Relaxed structures: Fm-3m RbBr(100) on P63/mmc K3P(0001)

6 cells of RbBr(100) on 5 of K3P(0001), with [01-1] along [1-100]; the film is strained by +0.8% and −3.0% in the plane and +0.4% along its normal. The learned potential PET-MAD placed the film on the substrate, for up to three pairs of terminations. DFT then relaxed up to 6 Å on each side of the interface, with the rest of the substrate held and the rest of the film rigid, and the same atoms of each slab alone.

The interface (36 Br, 75 K, 25 P and 36 Rb atoms), relaxed in r2SCAN+rVV10:
172
Lattice="0 9.7718 0 -14.1044 -4.8859 0 0 0 57.6" pbc="T T F"
K -14.096 -1.627 7.057
K -8.454 -1.627 7.057
K -11.275 3.259 7.057
K -5.633 3.259 7.057
K -2.812 8.145 7.057
P -11.287 -3.267 8.815
K -11.275 -0.002 8.8
K -5.633 -0.002 8.8
P -8.467 1.619 8.815
P -2.825 1.619 8.815
K -14.096 4.884 8.8
K -8.454 4.884 8.8
K -2.812 4.884 8.8
P -5.646 6.505 8.815
P -0.004 6.505 8.815
K -8.464 -1.63 10.508
K -11.284 3.255 10.508
K -5.643 3.255 10.508
K -0.001 3.256 10.508
K -2.822 8.141 10.508
K -11.284 -3.257 12.138
K -8.463 1.629 12.138
K -2.821 1.629 12.138
K -5.642 6.515 12.138
K 0 6.515 12.138
P -8.463 -1.629 13.822
K -11.284 0 13.822
K -5.642 0 13.822
K 0 0 13.822
P -11.284 3.257 13.822
P -5.642 3.257 13.822
P 0 3.257 13.822
K -8.463 4.886 13.822
K -2.821 4.886 13.822
P -2.821 8.143 13.822
K -11.284 -3.257 15.505
K -8.463 1.629 15.505
K -2.821 1.629 15.505
K -5.642 6.515 15.505
K 0 6.515 15.505
K -8.463 -1.629 17.122
K -11.284 3.257 17.122
K -5.642 3.257 17.122
K 0 3.257 17.122
K -2.821 8.143 17.122
P -11.284 -3.257 18.805
K -11.284 0 18.805
K -5.642 0 18.805
K 0 0 18.805
P -8.463 1.629 18.805
P -2.821 1.629 18.805
K -8.463 4.886 18.805
K -2.821 4.886 18.805
P -5.642 6.515 18.805
P 0 6.515 18.805
K -8.463 -1.629 20.489
K -11.284 3.257 20.489
K -5.642 3.257 20.489
K 0 3.257 20.489
K -2.821 8.143 20.489
K -11.284 -3.257 22.105
K -8.463 1.629 22.105
K -2.821 1.629 22.105
K -5.642 6.515 22.105
K 0 6.515 22.105
P -8.463 -1.629 23.789
K -11.284 0 23.789
K -5.642 0 23.789
K 0 0 23.789
P -11.284 3.257 23.789
P -5.642 3.257 23.789
P 0 3.257 23.789
K -8.463 4.886 23.789
K -2.821 4.886 23.789
P -2.821 8.143 23.789
K -11.284 -3.257 25.472
K -8.463 1.629 25.472
K -2.821 1.629 25.472
K -5.642 6.515 25.472
K 0 6.515 25.472
K -14.052 -1.368 27.108
K -8.561 -1.394 27.098
K -11.272 2.816 27.117
K -5.407 3.198 27.131
K -3.013 8.001 27.139
K -14.017 -4.814 28.059
K -8.556 4.942 28.164
P -11.29 -3.149 28.705
P -2.738 1.647 28.727
P -5.703 6.505 28.776
P -14.057 1.706 28.873
P -8.513 1.672 28.871
K -5.592 0.03 29.205
K -2.836 4.903 29.35
K -11.289 0.008 29.53
K -11.352 3.78 30.291
K -2.185 8.596 30.34
K -8.336 -1.765 30.358
K -0.049 3.066 30.377
K -6.261 3.631 30.35
Rb -13.753 1.51 32.911
Rb -8.981 1.513 32.915
Br -11.387 -0.965 33.013
Br -1.908 3.925 33.122
Rb -4.412 6.387 33.125
Br -6.737 -0.957 33.196
Rb -4.24 1.483 33.215
Rb -13.668 -3.482 33.535
Br -11.376 3.865 33.474
Br -6.657 3.91 33.475
Rb -9.085 6.293 33.47
Br -1.978 8.79 33.484
Br -13.738 1.47 36.631
Br -9.012 1.473 36.632
Rb -11.374 -0.908 36.652
Rb -6.67 -0.941 36.69
Br -4.292 1.48 36.676
Rb -1.984 3.955 36.669
Br -4.356 6.366 36.651
Br -13.712 -3.392 36.8
Rb -11.377 3.869 36.816
Rb -6.676 3.901 36.808
Br -9.051 6.376 36.773
Rb -1.976 8.777 36.815
Rb -13.728 -3.405 40.157
Br -11.377 -0.962 40.157
Br -6.676 -0.962 40.157
Rb -13.728 1.481 40.157
Rb -9.026 1.481 40.157
Rb -4.325 1.481 40.157
Br -11.377 3.924 40.157
Br -6.676 3.924 40.157
Br -1.974 3.924 40.157
Rb -9.026 6.367 40.157
Rb -4.325 6.367 40.157
Br -1.974 8.81 40.157
Br -13.728 -3.405 43.598
Rb -11.377 -0.962 43.598
Rb -6.676 -0.962 43.598
Br -13.728 1.481 43.598
Br -9.026 1.481 43.598
Br -4.325 1.481 43.598
Rb -11.377 3.924 43.598
Rb -6.676 3.924 43.598
Rb -1.974 3.924 43.598
Br -9.026 6.367 43.598
Br -4.325 6.367 43.598
Rb -1.974 8.81 43.598
Rb -13.716 -3.396 47.047
Br -11.381 -0.962 47.04
Br -6.68 -0.962 47.04
Rb -13.716 1.49 47.047
Rb -9.015 1.49 47.047
Rb -4.314 1.49 47.047
Br -11.381 3.924 47.04
Br -6.68 3.924 47.04
Br -1.978 3.924 47.04
Rb -9.015 6.376 47.047
Rb -4.314 6.376 47.047
Br -1.978 8.81 47.04
Br -13.729 -3.405 50.472
Rb -11.377 -0.961 50.473
Rb -6.676 -0.961 50.473
Br -13.729 1.48 50.472
Br -9.027 1.48 50.472
Br -4.326 1.48 50.472
Rb -11.377 3.925 50.473
Rb -6.676 3.925 50.473
Rb -1.974 3.925 50.473
Br -9.027 6.366 50.472
Br -4.326 6.366 50.472
Rb -1.974 8.81 50.473

The strained slab of Fm-3m RbBr(100) alone (36 Br and 36 Rb atoms), relaxed in r2SCAN+rVV10:
72
Lattice="0 9.7718 0 -14.1044 -4.8859 0 0 0 30.24" pbc="T T F"
Rb -13.723 -3.425 6.522
Br -11.373 -0.981 6.527
Br -6.672 -0.981 6.527
Rb -13.723 1.46 6.522
Rb -9.022 1.46 6.522
Rb -4.32 1.46 6.522
Br -11.373 3.905 6.527
Br -6.672 3.905 6.527
Br -1.97 3.904 6.527
Rb -9.022 6.346 6.522
Rb -4.32 6.346 6.522
Br -1.97 8.79 6.527
Br -13.723 -3.426 9.96
Rb -11.371 -0.984 9.958
Rb -6.67 -0.984 9.958
Br -13.723 1.46 9.96
Br -9.021 1.46 9.96
Br -4.32 1.46 9.96
Rb -11.371 3.902 9.958
Rb -6.67 3.902 9.958
Rb -1.968 3.902 9.958
Br -9.021 6.346 9.96
Br -4.32 6.346 9.96
Rb -1.968 8.788 9.958
Rb -13.723 -3.428 13.402
Br -11.372 -0.985 13.402
Br -6.67 -0.985 13.402
Rb -13.723 1.458 13.402
Rb -9.021 1.458 13.402
Rb -4.32 1.458 13.402
Br -11.372 3.901 13.402
Br -6.67 3.901 13.402
Br -1.969 3.901 13.402
Rb -9.021 6.344 13.402
Rb -4.32 6.344 13.402
Br -1.969 8.787 13.402
Br -13.723 -3.428 16.843
Rb -11.372 -0.985 16.843
Rb -6.67 -0.985 16.843
Br -13.723 1.458 16.843
Br -9.021 1.458 16.843
Br -4.32 1.458 16.843
Rb -11.372 3.901 16.843
Rb -6.67 3.901 16.843
Rb -1.969 3.901 16.843
Br -9.021 6.344 16.843
Br -4.32 6.344 16.843
Rb -1.969 8.787 16.843
Rb -13.711 -3.419 20.292
Br -11.376 -0.984 20.285
Br -6.675 -0.985 20.285
Rb -13.711 1.467 20.292
Rb -9.01 1.467 20.292
Rb -4.308 1.467 20.292
Br -11.376 3.902 20.285
Br -6.675 3.901 20.285
Br -1.973 3.901 20.285
Rb -9.01 6.353 20.292
Rb -4.308 6.353 20.292
Br -1.973 8.787 20.285
Br -13.724 -3.428 23.717
Rb -11.372 -0.984 23.718
Rb -6.67 -0.984 23.718
Br -13.724 1.458 23.717
Br -9.022 1.458 23.717
Br -4.321 1.458 23.717
Rb -11.372 3.902 23.718
Rb -6.67 3.902 23.718
Rb -1.969 3.902 23.718
Br -9.022 6.344 23.717
Br -4.321 6.344 23.717
Rb -1.969 8.788 23.718
